Relaxed structures: Fd-3m MgAl2O4(110) on Pnma LaFeO3(100)

1 cell of MgAl2O4(110) on 1 of LaFeO3(100), with [1-10] along [001]; the film is strained by −2.9% and −3.0% in the plane and +2.0% along its normal. The learned potential PET-MAD placed the film on the substrate, for up to three pairs of terminations. DFT then relaxed up to 6 Å on each side of the interface, with the rest of the substrate held and the rest of the film rigid, and the same atoms of each slab alone.

The interface (28 Al, 14 Fe, 14 La, 14 Mg and 98 O atoms), relaxed in r2SCAN+rVV10:
168
Lattice="5.5332 0 0 0 7.8196 0 0 0 53.76" pbc="T T F"
O 3.826 0.021 7.207
O 2.05 3.878 7.15
O 0.181 1.993 8.143
Fe 0.411 3.865 8.098
O 5.289 5.624 8.097
Fe 5.365 0.057 8.219
La 2.92 5.769 8.177
La 2.816 1.887 8.261
O 1.488 7.561 9.094
O 4.061 3.632 9.609
O 1.283 4.092 9.739
O 4.355 0.176 9.854
La 0.024 5.834 10.791
O 2.352 1.876 10.867
O 3.069 5.876 10.922
Fe 2.776 0.005 10.989
La 5.479 2.037 11.011
Fe 2.728 3.854 10.963
O 1.2 7.496 12.115
O 1.254 4.212 12.258
O 3.972 0.311 12.488
O 3.972 3.599 12.488
La 2.731 5.865 13.526
O 0.413 1.955 13.614
Fe 0 0 13.692
Fe 0 3.91 13.692
O 5.12 5.865 13.77
La 2.802 1.955 13.858
O 1.561 4.221 14.895
O 1.561 7.508 14.895
O 4.328 0.311 15.26
O 4.328 3.599 15.26
La 0.035 5.865 16.298
O 2.353 1.955 16.386
Fe 2.767 0 16.464
Fe 2.767 3.91 16.464
O 3.18 5.865 16.541
La 5.498 1.955 16.63
O 1.206 4.221 17.667
O 1.206 7.508 17.667
O 3.972 0.311 18.032
O 3.972 3.599 18.032
La 2.731 5.865 19.07
Fe 0 0 19.236
O 0.413 1.955 19.158
Fe 0 3.91 19.236
O 5.12 5.865 19.313
La 2.802 1.955 19.401
O 1.561 4.221 20.439
O 1.561 7.508 20.439
O 4.344 0.3 20.827
O 4.332 3.617 20.795
O 2.36 1.95 21.821
La 0.035 5.85 21.784
Fe 2.775 0.044 22.021
Fe 2.795 3.869 22.036
La 5.52 1.984 22.108
O 3.187 5.88 22.075
O 1.195 4.217 23.113
O 1.204 7.493 23.195
O 3.979 3.569 23.58
O 3.894 0.355 23.658
La 2.666 5.886 24.504
Fe 5.485 0.082 24.609
O 0.487 1.913 24.614
Fe 0.084 3.794 24.665
O 5.262 5.877 24.749
La 2.794 2.058 25.492
O 1.758 4.177 25.822
O 4.553 3.973 26.297
O 2.333 7.615 26.331
O 5.099 7.658 26.481
Al 5.123 5.685 26.555
O 1.148 1.821 27.714
Mg 2.358 4.68 27.658
Al 0.999 7.812 27.698
Al 3.703 7.762 27.749
O 3.643 1.774 27.752
Mg 5.159 2.888 27.796
O 0.83 5.851 27.813
O 3.828 5.908 27.802
O 2.341 0.029 28.994
O 5.129 7.669 29.012
Al 2.353 1.904 29.14
O 2.362 3.768 29.349
Al 5.125 5.832 29.265
O 5.123 3.96 29.382
Mg 5.124 0.87 30.641
O 1.124 1.977 30.637
O 3.586 1.972 30.637
Al 0.978 3.848 30.649
Al 3.737 3.846 30.648
Mg 2.354 6.857 30.636
O 0.832 5.735 30.671
O 3.881 5.739 30.666
O 2.357 3.761 31.932
O 5.122 3.946 31.934
Al 2.357 1.898 32.105
Al 5.123 5.808 32.105
O 2.356 0.035 32.276
O 5.123 7.671 32.278
O 1.122 1.821 33.559
O 3.593 1.819 33.559
Mg 5.123 2.93 33.559
Mg 2.354 4.775 33.559
O 0.825 5.887 33.56
O 3.887 5.885 33.56
Al 0.973 7.763 33.559
Al 3.739 7.762 33.559
O 2.356 0.036 34.842
O 5.123 7.671 34.84
Al 2.357 1.898 35.013
Al 5.123 5.808 35.013
O 2.357 3.761 35.186
O 5.122 3.945 35.184
Mg 5.121 0.866 36.467
O 1.12 1.975 36.468
O 3.591 1.977 36.467
Al 0.972 3.852 36.467
Al 3.74 3.854 36.467
O 0.826 5.729 36.467
O 3.888 5.731 36.466
Mg 2.357 6.839 36.467
O 2.357 3.761 37.748
O 5.122 3.946 37.75
Al 2.357 1.898 37.921
Al 5.123 5.808 37.921
O 2.356 0.035 38.092
O 5.123 7.671 38.094
O 1.122 1.821 39.374
O 3.593 1.819 39.374
Mg 5.123 2.93 39.375
Mg 2.354 4.775 39.374
O 0.825 5.887 39.375
O 3.887 5.885 39.376
Al 0.973 7.763 39.375
Al 3.739 7.762 39.375
O 2.356 0.036 40.658
O 5.123 7.671 40.656
Al 2.357 1.898 40.829
Al 5.123 5.808 40.829
O 2.357 3.761 41.002
O 5.122 3.945 41
Mg 5.114 0.941 42.228
O 0.853 5.738 42.204
O 1.141 1.974 42.27
O 3.573 1.996 42.299
Al 0.98 3.829 42.29
Al 3.728 3.85 42.306
O 3.877 5.726 42.258
Mg 2.374 6.876 42.317
O 2.353 3.807 43.607
O 5.116 3.978 43.603
Al 5.17 5.808 43.56
Al 2.389 1.954 43.834
O 4.993 7.632 43.778
O 2.373 0.03 44.003
O 0.847 6.042 44.925
Al 0.832 0.078 44.976
O 1.041 1.808 45.033
Al 3.805 0.024 45.159
O 3.633 1.806 45.206
Mg 5.147 2.956 45.407
Mg 2.083 4.635 45.377
O 3.646 5.897 45.489
Al 5.224 5.832 46.306
O 5.21 7.627 46.414
O 0.371 4.293 46.657

The strained slab of Fd-3m MgAl2O4(110) alone (28 Al, 14 Mg and 56 O atoms), relaxed in r2SCAN+rVV10:
98
Lattice="5.5332 0 0 0 7.8196 0 0 0 33.6" pbc="T T F"
O 0.384 4.3 6.594
O 5.21 7.625 6.843
Al 5.241 5.835 6.955
Mg 5.153 2.963 7.837
O 3.684 5.884 7.825
Mg 2.094 4.634 7.878
Al 3.817 0.035 8.107
O 3.644 1.812 8.056
O 1.048 1.816 8.217
Al 0.84 0.087 8.276
O 0.863 6.046 8.334
O 2.38 0.036 9.254
Al 2.392 1.96 9.423
O 5.008 7.644 9.48
O 2.352 3.811 9.654
O 5.119 3.977 9.656
Al 5.159 5.812 9.683
Mg 2.368 6.876 10.943
Mg 5.116 0.943 11.037
O 1.144 1.977 10.987
O 3.576 1.997 10.961
Al 0.98 3.835 10.97
Al 3.73 3.853 10.957
O 0.846 5.739 11.048
O 3.875 5.73 11.001
O 2.357 3.763 12.264
O 5.123 3.948 12.266
Al 2.357 1.9 12.437
Al 5.124 5.81 12.437
O 2.356 0.037 12.608
O 5.124 7.673 12.61
O 1.122 1.823 13.89
O 3.593 1.821 13.891
Mg 5.124 2.932 13.891
Mg 2.355 4.777 13.89
O 0.825 5.889 13.891
O 3.887 5.887 13.892
Al 0.974 7.766 13.891
Al 3.74 7.764 13.891
O 2.356 0.038 15.174
O 5.124 7.673 15.172
Al 2.357 1.9 15.345
Al 5.124 5.81 15.345
O 2.357 3.763 15.518
O 5.123 3.947 15.516
Mg 5.122 0.868 16.798
O 1.121 1.977 16.8
O 3.592 1.979 16.799
Al 0.973 3.854 16.799
Al 3.741 3.856 16.799
O 0.827 5.731 16.798
O 3.889 5.733 16.798
Mg 2.357 6.841 16.799
O 2.357 3.763 18.079
O 5.123 3.948 18.082
Al 2.357 1.9 18.253
Al 5.124 5.81 18.253
O 2.356 0.037 18.424
O 5.124 7.673 18.426
O 1.122 1.823 19.706
O 3.593 1.821 19.706
Mg 5.124 2.932 19.707
Mg 2.355 4.777 19.706
O 0.825 5.889 19.707
O 3.887 5.887 19.707
Al 0.974 7.766 19.707
Al 3.74 7.764 19.706
O 2.356 0.038 20.99
O 5.124 7.673 20.987
Al 2.357 1.9 21.16
Al 5.124 5.81 21.161
O 2.357 3.763 21.334
O 5.123 3.947 21.332
O 0.853 5.74 22.536
Mg 5.114 0.943 22.56
O 1.142 1.976 22.602
O 3.574 1.998 22.631
Al 0.981 3.832 22.622
Al 3.729 3.852 22.638
O 3.877 5.728 22.59
Mg 2.375 6.878 22.649
O 2.353 3.809 23.939
O 5.117 3.98 23.935
Al 5.171 5.811 23.892
O 4.994 7.634 24.11
Al 2.39 1.956 24.166
O 2.373 0.033 24.335
Al 0.833 0.08 25.308
O 0.848 6.044 25.257
O 1.042 1.81 25.364
Al 3.805 0.026 25.49
O 3.634 1.808 25.538
Mg 5.148 2.958 25.739
Mg 2.083 4.637 25.709
O 3.647 5.899 25.82
Al 5.224 5.834 26.638
O 5.21 7.629 26.746
O 0.372 4.295 26.989

The interface (28 Al, 14 Fe, 14 La, 14 Mg and 98 O atoms), relaxed in r2SCAN+rVV10:
168
Lattice="5.5332 0 0 0 7.8196 0 0 0 53.76" pbc="T T F"
O 3.807 0.089 7.187
O 3.803 3.819 7.186
La 2.934 5.866 8.017
O 0.402 1.957 8.057
Fe 5.383 0.086 8.231
La 2.817 1.957 8.239
Fe 5.381 3.827 8.23
O 5.338 5.861 8.223
O 1.54 4.141 9.256
O 1.538 7.588 9.253
O 4.352 0.262 9.825
O 4.351 3.643 9.823
La 0.08 5.864 10.707
O 2.384 1.955 10.849
Fe 2.748 0.021 10.887
Fe 2.749 3.89 10.887
O 3.104 5.865 10.875
La 5.513 1.955 11.091
O 1.223 4.206 12.11
O 1.223 7.522 12.111
O 3.972 0.311 12.451
O 3.972 3.599 12.451
La 2.731 5.865 13.489
O 0.413 1.955 13.577
Fe 0 0 13.654
Fe 0 3.91 13.654
O 5.12 5.865 13.732
La 2.802 1.955 13.82
O 1.561 4.221 14.858
O 1.561 7.508 14.858
O 4.328 0.311 15.223
O 4.328 3.599 15.223
O 2.353 1.955 16.349
La 0.035 5.865 16.26
Fe 2.767 0 16.426
Fe 2.767 3.91 16.426
O 3.18 5.865 16.504
La 5.498 1.955 16.592
O 1.206 4.221 17.63
O 1.206 7.508 17.63
O 3.972 0.311 17.994
O 3.972 3.599 17.994
La 2.731 5.865 19.032
O 0.413 1.955 19.12
Fe 0 0 19.198
Fe 0 3.91 19.198
O 5.12 5.865 19.276
La 2.802 1.955 19.364
O 1.561 4.221 20.402
O 1.561 7.508 20.402
O 4.344 0.3 20.79
O 4.332 3.617 20.757
La 0.034 5.85 21.747
O 2.359 1.95 21.784
Fe 2.775 0.044 21.983
Fe 2.794 3.869 21.999
O 3.186 5.88 22.039
La 5.519 1.984 22.071
O 1.194 4.217 23.076
O 1.202 7.494 23.157
O 3.977 3.569 23.543
O 3.891 0.355 23.622
La 2.663 5.886 24.467
Fe 5.482 0.082 24.572
O 0.485 1.914 24.576
Fe 0.082 3.794 24.628
O 5.26 5.877 24.712
La 2.791 2.058 25.454
O 1.755 4.177 25.785
O 4.55 3.973 26.26
O 2.327 7.616 26.294
O 5.093 7.658 26.444
Al 5.119 5.686 26.518
Mg 2.352 4.681 27.621
O 1.142 1.822 27.678
O 3.636 1.775 27.715
Al 0.993 7.813 27.661
Al 3.696 7.763 27.712
Mg 5.153 2.889 27.759
O 0.824 5.852 27.776
O 3.822 5.908 27.765
O 2.335 0.03 28.957
O 5.122 7.67 28.975
Al 2.347 1.905 29.103
Al 5.118 5.833 29.228
O 2.355 3.769 29.312
O 5.116 3.961 29.345
Mg 5.117 0.87 30.605
O 1.117 1.978 30.601
O 3.58 1.973 30.601
Al 0.971 3.849 30.613
Al 3.731 3.847 30.611
O 0.825 5.736 30.634
O 3.875 5.74 30.63
Mg 2.347 6.858 30.599
O 2.35 3.762 31.895
O 5.115 3.947 31.898
Al 2.35 1.899 32.069
Al 5.117 5.809 32.069
O 2.349 0.036 32.24
O 5.117 7.672 32.242
O 1.115 1.822 33.522
O 3.586 1.82 33.522
Mg 5.117 2.931 33.523
Mg 2.348 4.776 33.522
O 0.818 5.888 33.523
O 3.88 5.886 33.523
Al 0.967 7.764 33.523
Al 3.732 7.763 33.523
O 2.349 0.037 34.806
O 5.117 7.672 34.803
Al 2.35 1.899 34.977
Al 5.117 5.809 34.977
O 2.35 3.762 35.15
O 5.115 3.946 35.148
Mg 5.114 0.867 36.43
O 1.113 1.976 36.431
O 3.585 1.978 36.431
Al 0.966 3.853 36.43
Al 3.733 3.855 36.43
O 0.82 5.73 36.43
O 3.881 5.732 36.43
Mg 2.35 6.84 36.431
O 2.35 3.762 37.711
O 5.115 3.947 37.714
Al 2.35 1.899 37.884
Al 5.117 5.809 37.884
O 2.349 0.036 38.056
O 5.117 7.672 38.057
O 1.115 1.822 39.338
O 3.586 1.82 39.338
Mg 5.117 2.931 39.338
Mg 2.348 4.776 39.338
O 0.818 5.888 39.339
O 3.88 5.886 39.339
Al 0.967 7.764 39.338
Al 3.732 7.763 39.338
O 2.349 0.037 40.621
O 5.117 7.672 40.619
Al 2.35 1.899 40.792
Al 5.117 5.809 40.792
O 2.35 3.762 40.965
O 5.115 3.946 40.963
Mg 5.107 0.942 42.192
O 1.135 1.975 42.234
O 0.846 5.739 42.168
O 3.87 5.727 42.221
O 3.566 1.997 42.262
Al 0.974 3.83 42.254
Al 3.722 3.851 42.269
Mg 2.368 6.877 42.281
Al 5.163 5.809 43.524
O 2.346 3.808 43.57
O 5.11 3.979 43.566
O 4.987 7.633 43.741
Al 2.382 1.955 43.797
O 2.366 0.032 43.966
Al 0.826 0.079 44.94
O 0.841 6.043 44.889
O 1.034 1.809 44.996
Al 3.798 0.025 45.122
O 3.627 1.807 45.17
Mg 2.076 4.636 45.341
Mg 5.141 2.957 45.371
O 3.639 5.898 45.452
Al 5.217 5.833 46.27
O 5.203 7.628 46.378
O 0.364 4.294 46.621
